Relaxed point defects in Cu3PS4 (Pmn21)

Each is one defect in a periodic cell, named by the atoms that it adds and removes. Nearby atoms may have rearranged, and its site needn't be the most stable one. Unless it was free, the lattice is the bulk crystal's, which may come from another functional.

One S vacancy (Cu24P8S31, charge -2), loosely relaxed in r2SCAN+rVV10:
63
Lattice="7.1833 6.2635 -6.0203 7.1833 -6.2635 -6.0203 -7.1833 6.2635 -6.0203" pbc="T T T"
S 7.196 5.114 -15.942
Cu 9.046 4.224 -14.961
Cu 5.327 4.243 -14.95
S 10.645 1.085 -12.963
S 3.574 7.524 -12.966
S 3.555 1.047 -12.944
S 2.051 4.221 -12.759
S 7.132 0.847 -12.717
S 5.243 4.187 -12.708
S 9.091 4.246 -12.719
S 1.733 10.448 -12.709
P 7.143 4.985 -12.1
Cu 5.358 2.033 -11.992
Cu 1.776 2.108 -12.006
Cu 8.855 2.11 -11.993
Cu 1.671 8.238 -11.971
P 0.057 11.451 -12.002
Cu 3.629 5.538 -11.935
S 7.175 -1.156 -9.953
S -0.045 5.177 -10.023
S 7.21 5.161 -9.971
S 3.581 -0.792 -9.773
S 10.772 -0.797 -9.766
S 1.811 2.044 -9.725
S -1.913 2.102 -9.735
S 5.261 2.083 -9.742
S 9.041 2.089 -9.73
Cu 1.901 4.218 -9.652
S 3.704 5.439 -9.699
S 1.874 8.324 -9.727
S -1.909 8.351 -9.693
Cu 9.01 -2.02 -8.977
Cu -0.08 0.913 -8.968
Cu 7.156 0.902 -9.012
P 3.561 1.125 -9.036
P 10.748 1.14 -9.02
Cu 8.995 4.232 -8.955
P -3.602 7.359 -8.976
P 3.58 7.376 -9.011
Cu 5.316 -1.996 -8.932
Cu -1.775 4.24 -8.934
Cu 5.483 4.183 -8.939
Cu -0.029 7.187 -8.945
S 3.593 1.38 -6.953
S 7.164 0.733 -6.773
S 7.149 -5.369 -6.686
S 5.066 -2.019 -6.697
S -0.082 0.745 -6.732
S 5.578 4.141 -6.701
S -1.643 4.18 -6.691
P 7.116 -1.328 -6.153
P 0.218 5.062 -6.073
Cu 5.273 -4.194 -5.982
Cu -3.527 5.24 -6.018
Cu 3.489 -0.627 -5.93
Cu -1.731 2.039 -5.926
Cu 5.519 1.964 -5.902
Cu 4.129 5.582 -5.872
Cu 1.76 1.443 -5.776
S 3.604 -0.822 -3.697
S -1.903 2.1 -3.673
S 1.878 2.081 -3.684
Cu -0.026 0.944 -2.93

One P vacancy (Cu24P7S32, charge -5), loosely relaxed in r2SCAN+rVV10:
63
Lattice="7.1833 6.2635 -6.0203 7.1833 -6.2635 -6.0203 -7.1833 6.2635 -6.0203" pbc="T T T"
S 7.185 5.149 -16.002
Cu 5.367 4.203 -15.009
Cu 9.005 4.202 -15.012
P 3.623 7.363 -15.03
S 3.607 1.08 -12.98
S 10.764 1.081 -12.977
S 3.565 7.391 -12.963
S 1.726 10.495 -12.759
S 7.185 0.848 -12.722
S 1.764 4.175 -12.747
S 5.458 4.217 -12.74
S 8.911 4.216 -12.742
P 7.185 5.138 -12.065
Cu 1.812 2.121 -11.996
Cu 5.393 2.06 -12.001
Cu 8.978 2.06 -12.001
Cu 3.523 5.273 -12.048
Cu 1.665 8.343 -12.02
S 0.002 5.062 -10.004
S 7.185 5.128 -9.971
S 7.186 -1.087 -9.872
S 3.599 -0.834 -9.76
S 10.771 -0.834 -9.76
S 5.268 2.071 -9.752
S 9.102 2.07 -9.752
S 3.554 5.421 -9.769
S -1.897 2.134 -9.716
S 1.898 2.136 -9.716
S -1.884 8.316 -9.742
S 1.889 8.315 -9.741
Cu 0.001 0.982 -9.075
P 3.564 1.1 -9.012
Cu 5.329 4.231 -8.993
Cu 9.042 4.229 -8.99
Cu -0.001 6.985 -8.963
P -3.58 7.341 -9.034
P 3.584 7.339 -9.032
Cu 5.321 -2.092 -8.898
Cu 9.051 -2.094 -8.899
Cu 7.187 1.056 -8.861
Cu -1.686 4.288 -8.863
Cu 1.689 4.288 -8.861
S 3.622 1.124 -6.945
S 0 0.815 -6.788
S 7.186 -5.355 -6.696
S 5.417 -2.089 -6.725
S 7.184 0.842 -6.69
S 5.459 4.234 -6.741
S -1.704 4.176 -6.64
S 1.704 4.174 -6.638
P 7.185 5.207 -6.061
Cu 5.378 -4.144 -5.974
Cu 3.658 -0.993 -6.024
Cu -1.773 1.99 -5.981
Cu 1.776 1.985 -5.985
Cu 5.521 2.083 -6.003
Cu -3.595 5.319 -5.979
Cu 3.595 5.319 -5.978
P 0.001 5.177 -5.902
S 3.631 -0.842 -3.747
S -1.888 2.047 -3.732
S 1.89 2.047 -3.736
Cu 0.002 0.94 -2.947

One interstitial S atom (Cu24P8S33, charge -2), loosely relaxed in r2SCAN+rVV10:
65
Lattice="7.1833 6.2635 -6.0203 7.1833 -6.2635 -6.0203 -7.1833 6.2635 -6.0203" pbc="T T T"
S 7.153 5.079 -16.032
Cu 5.333 4.175 -15.064
Cu 9.088 4.407 -15.011
P 3.594 7.365 -15.043
S 3.582 1.159 -13.147
S 3.594 7.313 -12.95
S 10.728 1.186 -12.913
S 7.125 0.836 -12.774
S 5.592 4.201 -12.835
S 8.89 4.244 -12.759
S 1.681 10.479 -12.781
S 1.626 4.143 -12.726
P 7.183 5.224 -12.054
Cu 8.866 2.085 -11.974
P -0.013 5.168 -11.985
Cu 3.617 5.207 -11.973
Cu 1.88 8.396 -11.917
Cu 1.699 2.037 -11.788
Cu 5.864 2.126 -11.488
S 3.862 2.885 -10.789
S 7.154 -1.359 -10.011
S 7.137 5.197 -9.969
S 3.58 -0.643 -9.871
S -0.064 5.167 -9.913
S 10.772 -0.836 -9.773
S -1.934 8.313 -9.834
S 9.071 2.041 -9.709
S -1.913 2.066 -9.728
S 3.54 5.526 -9.665
S 1.845 8.471 -9.665
S 1.495 1.946 -9.509
P 3.679 1.401 -9.238
S 5.885 1.675 -9.224
Cu 5.476 3.951 -9.124
Cu 5.196 -1.919 -8.984
Cu -1.884 4.228 -8.988
Cu 1.705 4.156 -9.005
Cu 8.939 4.224 -9.007
Cu -0.044 7.268 -9.025
P 3.524 7.437 -8.977
Cu 9.023 -2.016 -8.938
Cu -0.255 0.786 -8.906
Cu 7.705 0.468 -8.809
S 3.576 1.257 -7.053
S 7.182 -5.399 -6.757
S 1.702 4.238 -6.757
S 5.457 4.206 -6.788
S 5.458 -2.027 -6.728
S -0.042 0.895 -6.682
S -1.741 4.201 -6.748
S 7.311 0.821 -6.593
Cu 3.58 -0.824 -6.14
Cu 5.425 2.026 -6.053
P 7.134 5.183 -6.058
Cu -3.646 5.434 -6.083
Cu 5.406 -4.19 -5.974
Cu 1.791 2.093 -6.026
P -0.011 5.151 -6.038
Cu 3.606 5.343 -6.02
Cu -1.847 2.089 -5.923
S 3.534 -0.876 -3.867
S 1.852 2.085 -3.781
S -1.964 2.156 -3.668
P 3.537 1.044 -3.1
Cu -0.054 1 -3.004

S in place of one Cu atom (Cu23P8S33, charge +1), loosely relaxed in r2SCAN+rVV10:
64
Lattice="7.1833 6.2635 -6.0203 7.1833 -6.2635 -6.0203 -7.1833 6.2635 -6.0203" pbc="T T T"
S 7.186 5.163 -16.072
Cu 5.42 4.231 -15.017
Cu 8.948 4.226 -15.015
S 3.624 1.127 -12.969
S 10.75 1.127 -12.971
S 3.604 7.367 -13.005
S 7.185 0.833 -12.815
S 5.477 4.205 -12.756
S 8.894 4.202 -12.755
S 1.729 10.404 -12.764
S 1.701 4.15 -12.731
Cu 1.756 1.946 -12.01
Cu 5.457 2.038 -11.997
Cu 8.915 2.036 -12
P 0.003 5.132 -12.03
Cu 3.57 5.322 -12.027
Cu 1.791 8.26 -11.993
P 7.187 5.038 -11.948
S 7.188 -1.186 -9.982
S 0.004 5.097 -9.956
S 7.189 5.103 -9.899
S 3.58 -0.842 -9.767
S 10.788 -0.838 -9.768
S -2.079 2.154 -9.835
S 2.077 2.151 -9.83
S 3.623 5.442 -9.773
S 5.385 2.053 -9.742
S 8.982 2.053 -9.745
S -1.879 8.347 -9.739
S 1.884 8.345 -9.743
P 3.66 1.099 -9.072
P 10.708 1.102 -9.073
Cu 0.001 7.186 -9.058
Cu 5.345 -2.012 -8.952
Cu 7.184 0.854 -8.989
Cu -1.864 4.232 -9.007
Cu 1.872 4.23 -9.005
Cu 5.359 4.194 -8.973
Cu 9.022 4.196 -8.975
P -3.569 7.364 -9.022
P 3.575 7.364 -9.024
Cu 9.03 -2.014 -8.949
S -0.007 1.267 -8.205
S 3.589 1.099 -6.984
S -1.715 4.23 -6.762
S 1.718 4.228 -6.761
S 5.488 -2.113 -6.714
S 7.184 0.802 -6.726
S 5.458 4.142 -6.743
S 0.013 0.948 -6.288
Cu 5.435 -4.316 -5.993
Cu 3.618 -0.947 -6.007
Cu 5.398 1.999 -5.968
P 7.186 5.072 -6.042
P 0.002 5.174 -6.032
Cu -3.611 5.327 -6.004
Cu 3.612 5.327 -6.006
Cu -1.91 2.166 -5.904
Cu 1.936 2.17 -5.896
S 3.569 -0.819 -3.754
S -1.899 2.093 -3.666
S 1.903 2.093 -3.662
Cu 0 0.946 -2.994
S 0.003 0.777 -0.76

Cu in place of one P atom (Cu25P7S32, charge -4), loosely relaxed in r2SCAN+rVV10:
64
Lattice="7.1833 6.2635 -6.0203 7.1833 -6.2635 -6.0203 -7.1833 6.2635 -6.0203" pbc="T T T"
S 7.186 5.133 -16
Cu 5.362 4.212 -15.005
Cu 9.01 4.213 -15.005
P 3.62 7.357 -15.037
S 3.622 1.078 -12.983
S 10.748 1.078 -12.982
S 3.589 7.377 -12.966
S 1.841 4.116 -12.771
S 1.731 10.504 -12.761
S 7.184 0.848 -12.692
S 5.471 4.208 -12.742
S 8.896 4.209 -12.743
P 7.184 5.14 -12.056
Cu 1.813 2.056 -11.986
Cu 5.39 2.065 -11.997
Cu 8.979 2.065 -11.999
Cu 3.556 5.292 -12.028
Cu 1.775 8.353 -11.979
S 7.185 5.116 -9.967
S 7.185 -1.098 -9.876
S 3.603 -0.837 -9.757
S 10.767 -0.838 -9.755
S 5.252 2.078 -9.754
S 9.117 2.079 -9.756
S 0.001 5.097 -9.838
S 3.545 5.412 -9.765
S -1.883 2.109 -9.718
S 1.885 2.109 -9.719
S -1.88 8.324 -9.73
S 1.884 8.324 -9.729
Cu 0.001 0.951 -9.056
Cu 7.187 1.034 -8.962
P 3.566 1.094 -9.017
Cu 5.326 4.232 -8.991
Cu 9.044 4.231 -8.988
P -3.576 7.335 -9.033
P 3.58 7.333 -9.032
Cu 5.332 -2.102 -8.94
Cu 9.04 -2.104 -8.941
Cu -1.754 4.23 -8.858
Cu 1.755 4.228 -8.858
Cu 0 7.101 -8.929
S 3.601 1.116 -6.946
S 0 0.812 -6.779
S 7.184 1.06 -6.767
S 7.185 -5.368 -6.702
S 5.338 -2.146 -6.75
S 5.454 4.248 -6.745
S -1.708 4.169 -6.629
S 1.707 4.169 -6.628
Cu 7.181 -1.043 -6.057
P 7.186 5.197 -6.055
Cu 5.375 -4.206 -5.965
Cu 3.624 -0.967 -6.005
Cu -1.763 1.99 -5.971
Cu 1.766 1.987 -5.977
Cu 5.415 2.1 -5.96
Cu -3.599 5.325 -5.975
Cu 3.599 5.324 -5.973
P 0.001 5.169 -5.913
S 3.639 -0.85 -3.744
S -1.889 2.027 -3.728
S 1.892 2.028 -3.733
Cu 0.003 0.922 -2.951

P in place of one Cu atom (Cu23P9S32, charge +2), relaxed in r2SCAN+rVV10:
64
Lattice="7.1833 6.2635 -6.0203 7.1833 -6.2635 -6.0203 -7.1833 6.2635 -6.0203" pbc="T T T"
S 7.185 5.31 -15.82
Cu 5.365 4.283 -14.957
Cu 9.008 4.284 -14.955
S 3.622 1.123 -12.972
S 10.756 1.126 -12.967
S 3.538 7.382 -12.957
S 7.186 0.807 -12.777
S 1.71 4.169 -12.724
S 5.462 4.176 -12.712
S 8.908 4.176 -12.71
S 1.693 10.476 -12.686
Cu 1.811 2.022 -11.975
Cu 5.446 2.026 -11.963
Cu 8.927 2.024 -11.963
P 0.002 5.136 -12.01
P 7.185 5.07 -12.021
Cu 3.57 5.331 -11.992
Cu 1.742 8.309 -11.947
S 7.187 -1.182 -9.963
S 7.187 5.165 -9.958
S 0.003 5.104 -9.932
S 3.65 -0.851 -9.751
S 10.719 -0.856 -9.751
S -2.151 2.081 -9.758
S 2.163 2.09 -9.765
S 5.445 2.085 -9.7
S 8.929 2.081 -9.701
S 3.57 5.431 -9.737
S -1.867 8.373 -9.707
S 1.875 8.375 -9.707
P -0.007 1.13 -9.11
Cu 5.383 -2.086 -8.953
Cu 7.185 0.846 -8.971
P 3.791 1.066 -9.006
P 10.579 1.059 -9.002
Cu -1.812 4.189 -8.961
Cu 1.816 4.191 -8.957
Cu 0.005 7.194 -9.022
P -3.57 7.368 -9.025
P 3.578 7.371 -9.021
Cu 8.987 -2.088 -8.95
Cu 5.357 4.257 -8.944
Cu 9.015 4.253 -8.942
S 0 0.828 -6.856
S 3.653 1.12 -6.939
S 7.19 -5.354 -6.746
S 5.48 -2.096 -6.706
S 7.186 0.8 -6.72
S -1.705 4.165 -6.719
S 1.707 4.161 -6.715
S 5.493 4.214 -6.669
P 7.185 5.241 -6.085
Cu 3.618 -0.933 -5.978
Cu -1.764 2.001 -6.008
Cu 1.772 1.994 -6.008
P 0.002 5.144 -6.014
Cu -3.575 5.327 -5.994
Cu 3.576 5.326 -5.995
Cu 5.39 -4.244 -5.948
Cu 5.448 2.047 -5.928
S 3.616 -0.835 -3.721
S -1.895 2.056 -3.742
S 1.903 2.056 -3.744
Cu 0.005 0.985 -3.009
